Relaxed structures from a DFT study of an adlayer of MeCp on Pt(111)

They can include metastable forms and reference structures, such as a clean host or a free molecule. Learned potentials proposed many of the starting structures, and made any amorphous part.

A slab (C12H14Pt100), relaxed in rev-vdW-DF2 with the first 50 atoms held:
126
Lattice="13.9799 0 0 -6.99 12.107 0 0 0 27.5" pbc="T T F"
Pt 0 0 6
Pt 2.796 0 6
Pt 5.592 0 6
Pt 8.388 0 6
Pt 11.184 0 6
Pt -1.398 2.421 6
Pt 1.398 2.421 6
Pt 4.194 2.421 6
Pt 6.99 2.421 6
Pt 9.786 2.421 6
Pt -2.796 4.843 6
Pt 0 4.843 6
Pt 2.796 4.843 6
Pt 5.592 4.843 6
Pt 8.388 4.843 6
Pt -4.194 7.264 6
Pt -1.398 7.264 6
Pt 1.398 7.264 6
Pt 4.194 7.264 6
Pt 6.99 7.264 6
Pt -5.592 9.686 6
Pt -2.796 9.686 6
Pt 0 9.686 6
Pt 2.796 9.686 6
Pt 5.592 9.686 6
Pt 0 1.614 8.283
Pt 2.796 1.614 8.283
Pt 5.592 1.614 8.283
Pt 8.388 1.614 8.283
Pt 11.184 1.614 8.283
Pt -1.398 4.036 8.283
Pt 1.398 4.036 8.283
Pt 4.194 4.036 8.283
Pt 6.99 4.036 8.283
Pt 9.786 4.036 8.283
Pt -2.796 6.457 8.283
Pt 0 6.457 8.283
Pt 2.796 6.457 8.283
Pt 5.592 6.457 8.283
Pt 8.388 6.457 8.283
Pt -4.194 8.878 8.283
Pt -1.398 8.878 8.283
Pt 1.398 8.878 8.283
Pt 4.194 8.878 8.283
Pt 6.99 8.878 8.283
Pt -5.592 11.3 8.283
Pt -2.796 11.3 8.283
Pt 0 11.3 8.283
Pt 2.796 11.3 8.283
Pt 5.592 11.3 8.283
Pt 2.818 3.217 10.545
Pt 1.419 5.642 10.517
Pt 9.792 5.638 10.515
Pt -1.386 5.656 10.532
Pt -2.779 8.068 10.534
Pt 0.015 8.069 10.536
Pt 2.813 8.063 10.525
Pt 5.606 8.078 10.525
Pt 8.399 8.068 10.524
Pt -4.171 10.489 10.53
Pt -1.38 10.5 10.522
Pt 1.404 10.495 10.531
Pt 1.386 0.787 10.586
Pt 4.204 0.83 10.556
Pt 7.003 0.845 10.582
Pt 9.814 0.794 10.56
Pt 12.598 0.809 10.578
Pt -0.015 3.216 10.58
Pt 5.607 3.232 10.579
Pt 8.38 3.213 10.568
Pt 11.22 3.216 10.578
Pt 4.235 5.631 10.585
Pt 6.974 5.633 10.585
Pt 4.206 10.509 10.559
Pt 7.006 10.522 10.587
Pt 9.8 2.439 12.794
Pt 1.472 2.47 12.79
Pt -2.759 4.896 12.836
Pt 0.026 4.906 12.825
Pt 2.769 4.891 12.812
Pt 8.486 4.9 12.799
Pt -4.145 7.282 12.834
Pt -1.366 7.28 12.847
Pt 1.414 7.285 12.841
Pt 4.193 7.296 12.834
Pt 7.044 7.305 12.82
Pt 5.605 9.632 12.809
Pt -5.527 9.658 12.835
Pt -2.756 9.665 12.841
Pt 0.026 9.667 12.841
Pt 2.802 9.664 12.827
Pt -1.372 12.035 12.81
Pt -4.125 12.067 12.822
Pt 1.419 12.062 12.835
Pt 4.204 2.403 12.918
Pt 4.187 12.082 12.916
Pt 7.044 2.392 13
Pt -1.363 2.469 12.996
Pt 5.615 4.903 12.998
Pt -6.92 12.074 12.998
C 11.731 0.299 14.925
C 4.744 2.744 14.928
C 0.104 0.787 15.023
C 11.947 1.784 14.973
C -0.629 2.075 15.023
C 6.132 2.175 14.981
C 7.095 3.238 15.022
C 4.955 4.23 14.972
C 6.36 4.524 15.018
C 6.127 11.834 14.973
H 1.109 0.691 15.435
H 6.31 1.168 15.365
H 11.174 2.452 15.357
H -0.199 2.991 15.432
H 8.103 3.152 15.427
H 4.179 4.895 15.356
H 6.793 5.439 15.423
H 6.305 10.827 15.354
H 9.727 0.174 15.739
H 3.622 10.741 15.747
H 3.625 1.086 15.755
H 2.75 2.643 15.755
C 3.732 2.171 15.901
C 3.726 11.826 15.892
H 4.058 2.355 16.942
H 4.045 12.015 16.933

A slab (C12H14Pt100), relaxed in rev-vdW-DF2 with the first 50 atoms held:
126
Lattice="13.9799 0 0 -6.99 12.107 0 0 0 27.5" pbc="T T F"
Pt 0 0 6
Pt 2.796 0 6
Pt 5.592 0 6
Pt 8.388 0 6
Pt 11.184 0 6
Pt -1.398 2.421 6
Pt 1.398 2.421 6
Pt 4.194 2.421 6
Pt 6.99 2.421 6
Pt 9.786 2.421 6
Pt -2.796 4.843 6
Pt 0 4.843 6
Pt 2.796 4.843 6
Pt 5.592 4.843 6
Pt 8.388 4.843 6
Pt -4.194 7.264 6
Pt -1.398 7.264 6
Pt 1.398 7.264 6
Pt 4.194 7.264 6
Pt 6.99 7.264 6
Pt -5.592 9.686 6
Pt -2.796 9.686 6
Pt 0 9.686 6
Pt 2.796 9.686 6
Pt 5.592 9.686 6
Pt 0 1.614 8.283
Pt 2.796 1.614 8.283
Pt 5.592 1.614 8.283
Pt 8.388 1.614 8.283
Pt 11.184 1.614 8.283
Pt -1.398 4.036 8.283
Pt 1.398 4.036 8.283
Pt 4.194 4.036 8.283
Pt 6.99 4.036 8.283
Pt 9.786 4.036 8.283
Pt -2.796 6.457 8.283
Pt 0 6.457 8.283
Pt 2.796 6.457 8.283
Pt 5.592 6.457 8.283
Pt 8.388 6.457 8.283
Pt -4.194 8.878 8.283
Pt -1.398 8.878 8.283
Pt 1.398 8.878 8.283
Pt 4.194 8.878 8.283
Pt 6.99 8.878 8.283
Pt -5.592 11.3 8.283
Pt -2.796 11.3 8.283
Pt 0 11.3 8.283
Pt 2.796 11.3 8.283
Pt 5.592 11.3 8.283
Pt 1.415 0.786 10.544
Pt 9.807 0.8 10.55
Pt 0.021 3.218 10.52
Pt 8.39 3.214 10.513
Pt 11.196 3.23 10.534
Pt -1.382 5.644 10.536
Pt 1.416 5.638 10.524
Pt 4.202 5.65 10.518
Pt 7 5.638 10.516
Pt 9.804 5.641 10.532
Pt -2.778 8.072 10.522
Pt 0.006 8.072 10.532
Pt 8.412 8.064 10.528
Pt 4.205 0.798 10.583
Pt 6.977 0.777 10.568
Pt 12.578 0.798 10.551
Pt 2.835 3.197 10.589
Pt 5.568 3.194 10.585
Pt 2.807 8.099 10.588
Pt 5.607 8.098 10.592
Pt -4.19 10.502 10.551
Pt -1.383 10.522 10.586
Pt 1.438 10.472 10.59
Pt 4.207 10.486 10.582
Pt 6.972 10.469 10.591
Pt 0.035 0.028 12.801
Pt 8.409 0.028 12.798
Pt -1.381 2.448 12.833
Pt 1.363 2.442 12.811
Pt 9.825 2.45 12.834
Pt 7.084 2.461 12.795
Pt -2.766 4.839 12.847
Pt 0.005 4.834 12.841
Pt 2.787 4.841 12.835
Pt 8.441 4.839 12.832
Pt 5.648 4.856 12.802
Pt -4.157 7.228 12.841
Pt -1.381 7.23 12.842
Pt 1.383 7.208 12.824
Pt 4.213 7.167 12.798
Pt 7.061 7.215 12.814
Pt -5.543 9.633 12.834
Pt -2.783 9.602 12.804
Pt 0.004 9.628 12.841
Pt 11.21 0.04 12.893
Pt -4.208 12.065 12.894
Pt 4.219 2.459 13.032
Pt 2.791 9.635 13.009
Pt 5.655 9.633 13.032
Pt -1.348 12.077 13.012
C 3.329 0.277 14.891
C 4.207 11.494 14.888
C 5.654 0.788 15.046
C 3.508 1.753 14.991
C 3.485 9.223 15.044
C 3.029 10.582 14.98
C 5.394 10.6 14.993
C -2.283 11.819 14.987
C 4.908 2.078 15.092
C 4.976 9.225 15.094
H 2.061 10.923 15.346
H 2.715 2.402 15.367
H -2.097 10.808 15.35
H 6.351 10.962 15.372
H 11.188 0.299 15.498
H 6.659 0.708 15.463
H 6.466 3.519 15.522
H 5.43 7.156 15.525
H 2.908 8.396 15.46
H -4.445 11.922 15.503
H 4.807 4.134 15.739
H 6.805 8.268 15.734
C 5.453 3.252 15.855
C 5.718 8.164 15.856
H 5.499 2.989 16.928
H 5.473 8.259 16.93

A slab (C18H21Pt100), relaxed in rev-vdW-DF2 with the first 50 atoms held:
139
Lattice="13.9799 0 0 -6.99 12.107 0 0 0 27.5" pbc="T T F"
Pt 0 0 6
Pt 2.796 0 6
Pt 5.592 0 6
Pt 8.388 0 6
Pt 11.184 0 6
Pt -1.398 2.421 6
Pt 1.398 2.421 6
Pt 4.194 2.421 6
Pt 6.99 2.421 6
Pt 9.786 2.421 6
Pt -2.796 4.843 6
Pt 0 4.843 6
Pt 2.796 4.843 6
Pt 5.592 4.843 6
Pt 8.388 4.843 6
Pt -4.194 7.264 6
Pt -1.398 7.264 6
Pt 1.398 7.264 6
Pt 4.194 7.264 6
Pt 6.99 7.264 6
Pt -5.592 9.686 6
Pt -2.796 9.686 6
Pt 0 9.686 6
Pt 2.796 9.686 6
Pt 5.592 9.686 6
Pt 0 1.614 8.283
Pt 2.796 1.614 8.283
Pt 5.592 1.614 8.283
Pt 8.388 1.614 8.283
Pt 11.184 1.614 8.283
Pt -1.398 4.036 8.283
Pt 1.398 4.036 8.283
Pt 4.194 4.036 8.283
Pt 6.99 4.036 8.283
Pt 9.786 4.036 8.283
Pt -2.796 6.457 8.283
Pt 0 6.457 8.283
Pt 2.796 6.457 8.283
Pt 5.592 6.457 8.283
Pt 8.388 6.457 8.283
Pt -4.194 8.878 8.283
Pt -1.398 8.878 8.283
Pt 1.398 8.878 8.283
Pt 4.194 8.878 8.283
Pt 6.99 8.878 8.283
Pt -5.592 11.3 8.283
Pt -2.796 11.3 8.283
Pt 0 11.3 8.283
Pt 2.796 11.3 8.283
Pt 5.592 11.3 8.283
Pt 1.412 0.847 10.52
Pt 12.567 0.8 10.513
Pt 0.009 3.234 10.523
Pt 11.174 3.208 10.506
Pt -1.38 5.642 10.515
Pt 9.808 5.662 10.529
Pt -2.786 8.09 10.535
Pt 0.029 8.075 10.518
Pt 7.021 10.503 10.547
Pt 4.213 0.82 10.55
Pt 6.983 0.775 10.583
Pt 9.742 0.767 10.581
Pt 5.644 3.219 10.573
Pt 8.37 3.196 10.57
Pt 2.82 3.303 10.565
Pt 1.424 5.663 10.552
Pt 4.224 5.673 10.593
Pt 7.03 5.688 10.569
Pt 2.838 8.062 10.57
Pt 5.631 8.054 10.612
Pt 8.415 8.104 10.572
Pt -4.2 10.505 10.607
Pt -1.449 10.491 10.597
Pt 1.405 10.49 10.625
Pt 4.169 10.47 10.561
Pt 11.223 0.025 12.826
Pt -0.011 0.133 12.825
Pt 2.79 0.144 12.813
Pt -1.365 2.45 12.831
Pt 9.876 2.428 12.796
Pt 1.404 2.504 12.847
Pt 4.156 2.511 12.792
Pt -2.734 4.789 12.819
Pt 0.001 4.835 12.825
Pt 5.695 4.831 12.804
Pt 8.475 4.812 12.809
Pt -1.39 7.218 12.792
Pt 1.322 7.259 12.835
Pt -0.075 9.63 12.796
Pt 5.603 9.804 12.778
Pt -4.077 7.171 12.851
Pt -1.455 12.083 12.921
Pt 7.015 2.423 13.021
Pt 2.788 4.961 13.027
Pt 4.482 7.272 12.974
Pt 7.239 7.284 13.026
Pt 2.799 9.549 13.002
Pt -2.849 9.604 13.03
Pt -5.633 9.893 12.959
Pt 1.447 12.027 13.006
C 1.855 7.271 14.846
C 6.149 0.299 14.912
C 2.743 6.035 14.897
C -4.339 7.647 14.866
C 8.125 7.807 14.908
C 2.758 8.5 14.888
C -3.721 9.039 14.909
C 8.499 0.736 15.022
C 6.366 1.777 15.048
C 7.783 2.031 15.034
C 4.121 6.544 15.025
C 4.131 7.972 15.017
C 7.886 9.263 15.013
C -4.856 9.974 15.019
C 0.521 11.8 14.978
H 0.676 10.786 15.35
H 9.508 0.631 15.424
H 4.353 2.507 15.395
H 8.238 2.934 15.445
H 4.951 5.929 15.375
H 4.959 8.579 15.383
H 6.946 9.695 15.36
H -4.748 11.007 15.356
H 2.42 5.231 15.574
H 7.592 7.146 15.609
H 0.03 8.155 15.623
H -2.871 9.171 15.596
H 2.459 9.296 15.588
H -1.617 11.964 15.552
H 5.642 3.697 15.715
H 9.779 5.632 15.658
H 0.054 6.376 15.657
H -2.661 6.519 15.654
C 5.377 2.634 15.784
C -3.745 6.621 15.81
C 0.672 7.277 15.793
H 5.378 2.336 16.85
H 1.032 7.3 16.84
H -3.921 6.934 16.858

A slab (C18H21Pt100), relaxed in rev-vdW-DF2 with the first 50 atoms held:
139
Lattice="13.9799 0 0 -6.99 12.107 0 0 0 27.5" pbc="T T F"
Pt 0 0 6
Pt 2.796 0 6
Pt 5.592 0 6
Pt 8.388 0 6
Pt 11.184 0 6
Pt -1.398 2.421 6
Pt 1.398 2.421 6
Pt 4.194 2.421 6
Pt 6.99 2.421 6
Pt 9.786 2.421 6
Pt -2.796 4.843 6
Pt 0 4.843 6
Pt 2.796 4.843 6
Pt 5.592 4.843 6
Pt 8.388 4.843 6
Pt -4.194 7.264 6
Pt -1.398 7.264 6
Pt 1.398 7.264 6
Pt 4.194 7.264 6
Pt 6.99 7.264 6
Pt -5.592 9.686 6
Pt -2.796 9.686 6
Pt 0 9.686 6
Pt 2.796 9.686 6
Pt 5.592 9.686 6
Pt 0 1.614 8.283
Pt 2.796 1.614 8.283
Pt 5.592 1.614 8.283
Pt 8.388 1.614 8.283
Pt 11.184 1.614 8.283
Pt -1.398 4.036 8.283
Pt 1.398 4.036 8.283
Pt 4.194 4.036 8.283
Pt 6.99 4.036 8.283
Pt 9.786 4.036 8.283
Pt -2.796 6.457 8.283
Pt 0 6.457 8.283
Pt 2.796 6.457 8.283
Pt 5.592 6.457 8.283
Pt 8.388 6.457 8.283
Pt -4.194 8.878 8.283
Pt -1.398 8.878 8.283
Pt 1.398 8.878 8.283
Pt 4.194 8.878 8.283
Pt 6.99 8.878 8.283
Pt -5.592 11.3 8.283
Pt -2.796 11.3 8.283
Pt 0 11.3 8.283
Pt 2.796 11.3 8.283
Pt 5.592 11.3 8.283
Pt 1.406 0.801 10.513
Pt 4.206 0.813 10.512
Pt 7.008 0.787 10.547
Pt -0.002 3.222 10.513
Pt -1.377 5.661 10.543
Pt 0.003 8.049 10.537
Pt 2.82 8.069 10.54
Pt 5.58 8.068 10.545
Pt 1.395 10.502 10.538
Pt 7.008 10.478 10.513
Pt 9.793 0.804 10.578
Pt 12.561 0.784 10.579
Pt 8.428 3.209 10.576
Pt 11.164 3.211 10.564
Pt 2.807 3.26 10.577
Pt 5.609 3.254 10.564
Pt 1.443 5.63 10.581
Pt 4.207 5.647 10.577
Pt 6.973 5.625 10.574
Pt 9.791 5.677 10.576
Pt 8.421 8.047 10.565
Pt -2.786 8.061 10.576
Pt -4.155 10.468 10.581
Pt -1.42 10.464 10.578
Pt 4.197 10.527 10.577
Pt 2.792 0.018 12.824
Pt 5.601 0.004 12.826
Pt 4.198 2.34 12.798
Pt -1.312 2.442 12.797
Pt 1.401 2.385 12.817
Pt 6.972 2.397 12.796
Pt -2.748 4.819 12.787
Pt 0.006 4.827 12.833
Pt 8.4 4.833 12.832
Pt 1.386 7.285 12.806
Pt 7 7.293 12.789
Pt 2.796 9.648 12.8
Pt 0.047 9.682 12.8
Pt 5.617 9.678 12.83
Pt 8.338 9.725 12.803
Pt -6.945 12.102 12.827
Pt -1.36 7.249 12.922
Pt 4.199 7.287 12.918
Pt 1.388 12.082 12.918
Pt 9.797 2.446 13.003
Pt 2.768 4.811 13.002
Pt 5.632 4.821 13.005
Pt 9.77 7.239 13.001
Pt -2.789 9.727 13.002
Pt 4.252 12.08 13.004
C 8.942 0.286 14.929
C 4.186 6.643 14.93
C -1.914 7.581 14.933
C 11.291 0.802 15.03
C 9.141 1.773 14.982
C 10.543 2.079 15.031
C 3.458 4.351 15.029
C 4.939 4.361 15.032
C 3.007 5.713 14.978
C 5.374 5.728 14.983
C -3.301 7.01 14.982
C -4.268 8.07 15.026
C -2.131 9.067 14.98
C -3.536 9.357 15.025
C 3.346 11.838 14.979
H 12.302 0.721 15.43
H 8.357 2.431 15.361
H 10.971 2.998 15.432
H 2.882 3.515 15.426
H 5.52 3.531 15.435
H 10.501 6.002 15.362
H 2.042 6.051 15.36
H 6.335 6.079 15.363
H 8.702 7.981 15.428
H -1.357 9.733 15.363
H -3.972 10.273 15.425
H 3.535 10.834 15.362
H 6.938 0.118 15.741
H -0.768 5.931 15.746
H 5.039 8.463 15.742
H 0.076 7.501 15.769
H 3.258 8.407 15.764
H 0.886 10.709 15.764
C -0.9 7.012 15.906
C 4.17 7.808 15.902
C 0.95 11.799 15.902
H -1.234 7.179 16.948
H 4.193 7.436 16.944
H 1.261 12.004 16.944

A slab (C18H21Pt100), relaxed in rev-vdW-DF2 with the first 50 atoms held:
139
Lattice="13.9799 0 0 -6.99 12.107 0 0 0 27.5" pbc="T T F"
Pt 0 0 6
Pt 2.796 0 6
Pt 5.592 0 6
Pt 8.388 0 6
Pt 11.184 0 6
Pt -1.398 2.421 6
Pt 1.398 2.421 6
Pt 4.194 2.421 6
Pt 6.99 2.421 6
Pt 9.786 2.421 6
Pt -2.796 4.843 6
Pt 0 4.843 6
Pt 2.796 4.843 6
Pt 5.592 4.843 6
Pt 8.388 4.843 6
Pt -4.194 7.264 6
Pt -1.398 7.264 6
Pt 1.398 7.264 6
Pt 4.194 7.264 6
Pt 6.99 7.264 6
Pt -5.592 9.686 6
Pt -2.796 9.686 6
Pt 0 9.686 6
Pt 2.796 9.686 6
Pt 5.592 9.686 6
Pt 0 1.614 8.283
Pt 2.796 1.614 8.283
Pt 5.592 1.614 8.283
Pt 8.388 1.614 8.283
Pt 11.184 1.614 8.283
Pt -1.398 4.036 8.283
Pt 1.398 4.036 8.283
Pt 4.194 4.036 8.283
Pt 6.99 4.036 8.283
Pt 9.786 4.036 8.283
Pt -2.796 6.457 8.283
Pt 0 6.457 8.283
Pt 2.796 6.457 8.283
Pt 5.592 6.457 8.283
Pt 8.388 6.457 8.283
Pt -4.194 8.878 8.283
Pt -1.398 8.878 8.283
Pt 1.398 8.878 8.283
Pt 4.194 8.878 8.283
Pt 6.99 8.878 8.283
Pt -5.592 11.3 8.283
Pt -2.796 11.3 8.283
Pt 0 11.3 8.283
Pt 2.796 11.3 8.283
Pt 5.592 11.3 8.283
Pt 1.399 0.844 10.511
Pt 12.544 0.793 10.521
Pt 0.029 3.216 10.526
Pt 5.616 3.235 10.547
Pt 8.383 3.21 10.52
Pt 11.175 3.204 10.509
Pt -1.367 5.624 10.518
Pt 9.819 5.664 10.521
Pt -2.783 8.079 10.536
Pt 0.025 8.059 10.515
Pt 4.209 0.829 10.584
Pt 6.957 0.763 10.58
Pt 9.725 0.77 10.573
Pt 1.443 5.629 10.552
Pt 4.217 5.679 10.594
Pt 7.029 5.694 10.559
Pt 2.829 8.066 10.574
Pt 5.625 8.06 10.613
Pt 8.416 8.102 10.572
Pt -4.206 10.497 10.603
Pt -1.455 10.487 10.599
Pt 1.396 10.489 10.632
Pt 4.151 10.475 10.558
Pt 7.008 10.498 10.55
Pt 2.88 3.267 10.671
Pt 11.125 0.017 12.85
Pt -0.057 0.121 12.819
Pt 2.717 0.117 12.777
Pt -1.39 2.426 12.824
Pt 9.83 2.399 12.821
Pt 7.06 2.474 12.828
Pt -2.732 4.755 12.822
Pt 0.01 4.804 12.826
Pt 5.71 4.847 12.795
Pt 8.491 4.799 12.791
Pt -1.39 7.181 12.799
Pt 1.333 7.238 12.82
Pt -0.052 9.6 12.796
Pt 5.549 9.816 12.778
Pt 1.427 2.485 12.861
Pt -4.086 7.115 12.864
Pt 8.298 0.035 13.035
Pt 4.307 2.463 13.042
Pt 2.805 4.931 13.048
Pt 4.455 7.279 12.97
Pt 7.223 7.269 13.006
Pt -2.898 9.504 13.03
Pt 2.742 9.595 13.021
Pt -5.683 9.865 12.961
Pt -1.551 11.917 12.962
C 6.802 2.037 14.847
C 1.837 7.266 14.841
C 7.387 0.63 14.898
C 5.285 1.92 14.898
C 2.735 6.037 14.901
C -4.386 7.596 14.875
C 8.077 7.76 14.904
C 2.726 8.504 14.889
C -3.769 8.987 14.916
C 5.008 0.476 15.012
C 4.108 6.559 15.022
C 4.104 7.989 15.011
C 7.837 9.214 15.011
C -4.905 9.925 15.018
C -0.765 11.834 15.011
H 4.052 0.092 15.369
H 4.943 5.95 15.373
H 4.926 8.605 15.376
H 6.899 9.647 15.36
H -0.68 10.805 15.365
H -4.808 10.955 15.364
H 8.229 0.481 15.59
H 4.768 2.598 15.594
H 8.519 3.107 15.628
H 7.013 4.056 15.614
H 2.417 5.239 15.588
H 0.03 6.362 15.631
H 7.536 7.097 15.597
H 0.005 8.142 15.603
H -2.924 9.12 15.61
H 2.415 9.298 15.585
H 9.721 5.583 15.674
H -2.718 6.47 15.687
C 7.431 3.051 15.781
C 10.175 6.573 15.828
C 0.645 7.263 15.776
H 7.239 2.759 16.831
H 0.995 7.284 16.826
H 9.986 6.887 16.872

A slab (C18H21Pt100), relaxed in rev-vdW-DF2 with the first 50 atoms held:
139
Lattice="13.9799 0 0 -6.99 12.107 0 0 0 27.5" pbc="T T F"
Pt 0 0 6
Pt 2.796 0 6
Pt 5.592 0 6
Pt 8.388 0 6
Pt 11.184 0 6
Pt -1.398 2.421 6
Pt 1.398 2.421 6
Pt 4.194 2.421 6
Pt 6.99 2.421 6
Pt 9.786 2.421 6
Pt -2.796 4.843 6
Pt 0 4.843 6
Pt 2.796 4.843 6
Pt 5.592 4.843 6
Pt 8.388 4.843 6
Pt -4.194 7.264 6
Pt -1.398 7.264 6
Pt 1.398 7.264 6
Pt 4.194 7.264 6
Pt 6.99 7.264 6
Pt -5.592 9.686 6
Pt -2.796 9.686 6
Pt 0 9.686 6
Pt 2.796 9.686 6
Pt 5.592 9.686 6
Pt 0 1.614 8.283
Pt 2.796 1.614 8.283
Pt 5.592 1.614 8.283
Pt 8.388 1.614 8.283
Pt 11.184 1.614 8.283
Pt -1.398 4.036 8.283
Pt 1.398 4.036 8.283
Pt 4.194 4.036 8.283
Pt 6.99 4.036 8.283
Pt 9.786 4.036 8.283
Pt -2.796 6.457 8.283
Pt 0 6.457 8.283
Pt 2.796 6.457 8.283
Pt 5.592 6.457 8.283
Pt 8.388 6.457 8.283
Pt -4.194 8.878 8.283
Pt -1.398 8.878 8.283
Pt 1.398 8.878 8.283
Pt 4.194 8.878 8.283
Pt 6.99 8.878 8.283
Pt -5.592 11.3 8.283
Pt -2.796 11.3 8.283
Pt 0 11.3 8.283
Pt 2.796 11.3 8.283
Pt 5.592 11.3 8.283
Pt 1.391 0.784 10.542
Pt 4.196 0.811 10.513
Pt 6.992 0.802 10.515
Pt 8.406 3.222 10.514
Pt -1.386 5.666 10.548
Pt -0.006 8.05 10.542
Pt 5.578 8.071 10.535
Pt 1.39 10.481 10.516
Pt 7.001 10.5 10.533
Pt 9.814 0.785 10.584
Pt 12.585 0.802 10.576
Pt -0.027 3.208 10.574
Pt 11.212 3.21 10.566
Pt 2.796 3.254 10.563
Pt 5.598 3.258 10.58
Pt 1.434 5.626 10.579
Pt 4.198 5.646 10.578
Pt 6.961 5.629 10.574
Pt 9.781 5.674 10.567
Pt 8.409 8.046 10.561
Pt -2.797 8.061 10.576
Pt 2.819 8.065 10.55
Pt -4.157 10.466 10.58
Pt -1.422 10.464 10.579
Pt 4.196 10.527 10.578
Pt 2.799 0.013 12.822
Pt 5.611 0.004 12.829
Pt 4.21 2.337 12.796
Pt 1.429 2.4 12.786
Pt 7.004 2.375 12.828
Pt 9.714 2.441 12.806
Pt 8.388 4.81 12.831
Pt 11.177 4.821 12.786
Pt -0.007 4.854 12.828
Pt 1.372 7.3 12.806
Pt 6.984 7.277 12.789
Pt 5.589 9.649 12.8
Pt 0.042 9.701 12.815
Pt 2.769 9.673 12.829
Pt 8.331 9.707 12.79
Pt 1.359 12.09 12.829
Pt -1.376 7.251 12.921
Pt 4.179 7.286 12.919
Pt -6.979 12.093 12.92
Pt -1.397 2.45 13
Pt 2.761 4.826 13.003
Pt 5.625 4.801 13.003
Pt 9.752 7.241 13.002
Pt -2.793 9.725 13.003
Pt 4.14 12.08 13.004
C 13.427 0.295 14.932
C 4.203 6.64 14.93
C -1.921 7.571 14.934
C 11.079 0.811 15.027
C -0.751 1.781 14.983
C 11.828 2.088 15.026
C 4.935 4.349 15.028
C 3.454 4.357 15.031
C 3.016 5.722 14.985
C 5.383 5.712 14.976
C -3.312 7.008 14.985
C -4.27 8.075 15.031
C -2.126 9.057 14.983
C -3.528 9.357 15.029
C 5.042 11.846 14.981
H 10.067 0.732 15.427
H 0.033 2.439 15.363
H 11.401 3.009 15.426
H 2.873 3.525 15.43
H 5.511 3.514 15.429
H 10.482 6.002 15.363
H 2.056 6.071 15.367
H 6.348 6.051 15.357
H 8.7 7.99 15.433
H -1.344 9.719 15.359
H -3.954 10.276 15.432
H 4.852 10.843 15.366
H -0.781 5.912 15.737
H 3.345 8.457 15.742
H 1.444 0.147 15.754
H 0.068 7.479 15.77
H 5.127 8.408 15.762
H 7.521 10.723 15.756
C -0.909 6.992 15.904
C 4.216 7.805 15.902
C -6.541 11.81 15.905
H -1.242 7.154 16.947
H 4.197 7.434 16.944
H -6.86 12 16.947
